Relaxed structures: P21 HfZrO4(001) [ferroelectric hafnia (100)] on I4/mmm Sr4As2O(001)

1 cell of HfZrO4(001) on 1 of Sr4As2O(001), with [010] along [010]; the film is strained by −4.0% and −4.4% in the plane and +3.3% along its normal. The learned potential PET-MAD placed the film on the substrate, for up to three pairs of terminations. DFT then relaxed up to 6 Å on each side of the interface, with the rest of the substrate held and the rest of the film rigid, and the same atoms of each slab alone.

The interface (6 As, 8 Hf, 35 O, 12 Sr and 8 Zr atoms), relaxed in r2SCAN+rVV10:
69
Lattice="4.8388 0 0 0 4.8388 0 0 0 60.48" pbc="T T F"
Sr 0.001 0.007 7.647
As 2.416 2.415 8.18
O 0 4.838 10.251
Sr 2.418 0 10.377
Sr 4.836 2.42 10.38
As 2.419 2.419 12.636
Sr 0 0 13.245
Sr 2.419 2.419 15.748
As 0 0 16.357
Sr 2.419 0 18.572
Sr 0 2.419 18.572
O 2.419 2.419 18.572
As 0 0 20.787
Sr 2.419 2.419 21.397
Sr 0 0 23.899
As 2.419 2.419 24.508
O 0.003 0 26.656
Sr 2.423 0 26.703
Sr 0.004 2.42 26.7
As 2.429 2.418 28.944
Sr 0.004 0.004 29.454
O 0.869 1.179 31.486
O 3.921 3.726 31.5
Hf 2.406 2.434 31.925
Hf 4.807 0.037 32.822
O 1.637 3.74 33.193
O 3.311 1.343 33.369
O 0.933 1.211 34.293
O 4.077 3.915 34.594
Zr 2.297 0.001 35.096
Zr 4.729 2.303 35.58
O 1.722 3.201 36.052
O 3.473 0.934 36.555
O 1.069 0.943 36.884
O 4.16 3.181 37.428
Hf 2.284 2.272 37.901
Hf 4.702 0.064 38.278
O 1.736 3.999 38.75
O 3.475 1.413 39.365
O 1.054 1.421 39.495
O 4.174 4.021 40.129
Zr 2.269 0.065 40.61
Zr 4.69 2.286 40.988
O 1.765 3.168 41.47
O 3.479 0.927 42.102
O 1.059 0.933 42.234
O 4.16 3.182 42.849
Hf 2.284 2.274 43.322
Hf 4.702 0.065 43.699
O 1.736 4 44.171
O 3.475 1.414 44.786
O 1.054 1.423 44.917
O 4.174 4.022 45.55
Zr 2.269 0.066 46.031
Zr 4.69 2.287 46.41
O 1.765 3.169 46.892
O 3.489 0.928 47.483
O 1.067 0.952 47.719
O 4.109 3.212 48.24
Hf 2.309 2.283 48.762
Hf 4.716 0.043 49.123
O 1.617 3.903 49.683
O 3.502 1.357 50.11
O 1.085 1.33 50.554
O 3.976 3.887 50.909
Zr 2.36 0.026 51.571
Zr 4.725 2.336 51.816
O 1.31 3.526 52.599
O 3.461 1.187 52.797

The strained slab of P21 HfZrO4(001) [ferroelectric hafnia (100)] alone (8 Hf, 32 O and 8 Zr atoms), relaxed in r2SCAN+rVV10:
48
Lattice="4.8388 0 0 0 4.8388 0 0 0 34.56" pbc="T T F"
O 1.072 1.193 6.646
O 3.765 3.549 6.859
Hf 2.34 2.356 7.592
Hf 4.825 0.044 7.858
O 1.568 3.864 8.515
O 3.524 1.344 8.826
O 1.109 1.356 9.311
O 4.108 3.953 9.759
Zr 2.319 0.042 10.307
Zr 4.747 2.297 10.667
O 1.757 3.188 11.188
O 3.524 0.947 11.741
O 1.106 0.93 11.963
O 4.197 3.188 12.546
Hf 2.322 2.28 13.019
Hf 4.739 0.071 13.396
O 1.774 4.006 13.869
O 3.512 1.42 14.484
O 1.092 1.429 14.614
O 4.211 4.028 15.248
Zr 2.306 0.072 15.728
Zr 4.728 2.293 16.107
O 1.803 3.175 16.589
O 3.517 0.934 17.221
O 1.096 0.941 17.352
O 4.197 3.189 17.968
Hf 2.322 2.281 18.44
Hf 4.739 0.072 18.818
O 1.774 4.007 19.29
O 3.512 1.421 19.905
O 1.092 1.43 20.035
O 4.211 4.029 20.669
Zr 2.306 0.073 21.15
Zr 4.728 2.294 21.528
O 1.803 3.176 22.01
O 3.526 0.935 22.602
O 1.104 0.959 22.837
O 4.146 3.22 23.359
Hf 2.346 2.29 23.88
Hf 4.753 0.051 24.242
O 1.654 3.91 24.801
O 3.539 1.364 25.228
O 1.123 1.337 25.672
O 4.014 3.894 26.028
Zr 2.398 0.033 26.689
Zr 4.762 2.343 26.935
O 1.347 3.533 27.717
O 3.498 1.195 27.916

The interface (6 As, 8 Hf, 35 O, 12 Sr and 8 Zr atoms), relaxed in r2SCAN+rVV10:
69
Lattice="4.8388 0 0 0 4.8388 0 0 0 60.48" pbc="T T F"
Sr 0.001 0.007 7.623
As 2.416 2.415 8.156
O 0 4.838 10.227
Sr 2.418 0 10.353
Sr 4.836 2.42 10.356
As 2.419 2.419 12.612
Sr 0 0 13.222
Sr 2.419 2.419 15.724
As 0 0 16.333
Sr 2.419 0 18.548
Sr 0 2.419 18.548
O 2.419 2.419 18.548
As 0 0 20.763
Sr 2.419 2.419 21.372
Sr 0 0 23.875
As 2.419 2.419 24.484
O 0.003 0 26.633
Sr 0.003 2.42 26.675
Sr 2.423 4.838 26.679
As 2.425 2.416 28.916
Sr 0.009 0.008 29.436
O 3.984 1.171 31.487
O 0.884 3.691 31.47
Zr 2.41 2.413 31.922
Zr 4.831 4.831 32.832
O 1.689 1.096 33.237
O 3.288 3.559 33.357
O 0.922 3.635 34.342
O 4.076 0.976 34.601
Hf 2.376 4.783 35.087
Hf 4.836 2.477 35.645
O 1.762 1.537 36.094
O 3.532 3.839 36.522
O 1.138 3.824 36.939
O 4.248 1.611 37.47
Zr 2.343 2.493 37.951
Zr 4.764 4.714 38.329
O 1.839 0.757 38.811
O 3.554 3.356 39.443
O 1.133 3.362 39.575
O 4.234 0.772 40.19
Hf 2.358 4.702 40.663
Hf 4.776 2.493 41.04
O 1.811 1.59 41.512
O 3.549 3.842 42.127
O 1.128 3.851 42.258
O 4.248 1.612 42.891
Zr 2.343 2.494 43.372
Zr 4.764 4.715 43.751
O 1.839 0.758 44.233
O 3.554 3.357 44.865
O 1.133 3.363 44.996
O 4.234 0.773 45.611
Hf 2.358 4.703 46.084
Hf 4.776 2.494 46.461
O 1.811 1.591 46.934
O 3.561 3.842 47.516
O 1.141 3.832 47.741
O 4.2 1.582 48.286
Zr 2.364 2.481 48.815
Zr 4.774 4.732 49.171
O 1.705 0.841 49.737
O 3.559 3.424 50.171
O 1.142 3.438 50.648
O 4.024 0.906 50.97
Hf 2.435 4.736 51.622
Hf 4.798 2.424 51.885
O 1.371 1.227 52.635
O 3.524 3.581 52.836

The strained slab of P21 HfZrO4(001) [ferroelectric hafnia (100)] alone (8 Hf, 32 O and 8 Zr atoms), relaxed in r2SCAN+rVV10:
48
Lattice="4.8388 0 0 0 4.8388 0 0 0 34.56" pbc="T T F"
O 1.152 3.609 6.649
O 3.859 1.279 6.856
Zr 2.404 2.441 7.615
Zr 0.044 4.755 7.867
O 1.658 0.898 8.535
O 3.594 3.457 8.877
O 1.178 3.425 9.333
O 4.147 0.874 9.768
Hf 2.395 4.741 10.315
Hf 4.826 2.497 10.682
O 1.794 1.572 11.198
O 3.588 3.836 11.721
O 1.173 3.857 11.959
O 4.28 1.614 12.55
Zr 2.375 2.496 13.031
Zr 4.797 4.717 13.409
O 1.872 0.76 13.892
O 3.586 3.359 14.524
O 1.165 3.365 14.655
O 4.267 0.775 15.27
Hf 2.391 4.705 15.743
Hf 4.809 2.497 16.12
O 1.843 1.593 16.593
O 3.582 3.846 17.208
O 1.161 3.854 17.338
O 4.28 1.615 17.972
Zr 2.375 2.497 18.452
Zr 4.797 4.718 18.831
O 1.872 0.761 19.313
O 3.586 3.36 19.945
O 1.165 3.366 20.076
O 4.267 0.776 20.692
Hf 2.391 4.706 21.165
Hf 4.809 2.498 21.542
O 1.843 1.594 22.014
O 3.594 3.845 22.596
O 1.173 3.835 22.821
O 4.232 1.586 23.367
Zr 2.397 2.485 23.895
Zr 4.806 4.735 24.252
O 1.737 0.844 24.817
O 3.592 3.427 25.251
O 1.174 3.441 25.728
O 4.056 0.909 26.05
Hf 2.468 4.739 26.702
Hf 4.83 2.427 26.966
O 1.403 1.23 27.715
O 3.557 3.584 27.916
